Relaxed crystal structures

MgZnTe2 (F-43m), relaxed in r2SCAN:
{"group": "F-43m", "cell": {"a": 12.587}, "sites": [["Zn", "16e", 0.1251, 0.1251, 0.1251], ["Mg", "16e", 0.6253, 0.6253, 0.6253], ["Te", "4a", 0, 0, 0], ["Te", "4b", 0.5, 0.5, 0.5], ["Te", "24g", 0.0072, 0.25, 0.25]]}
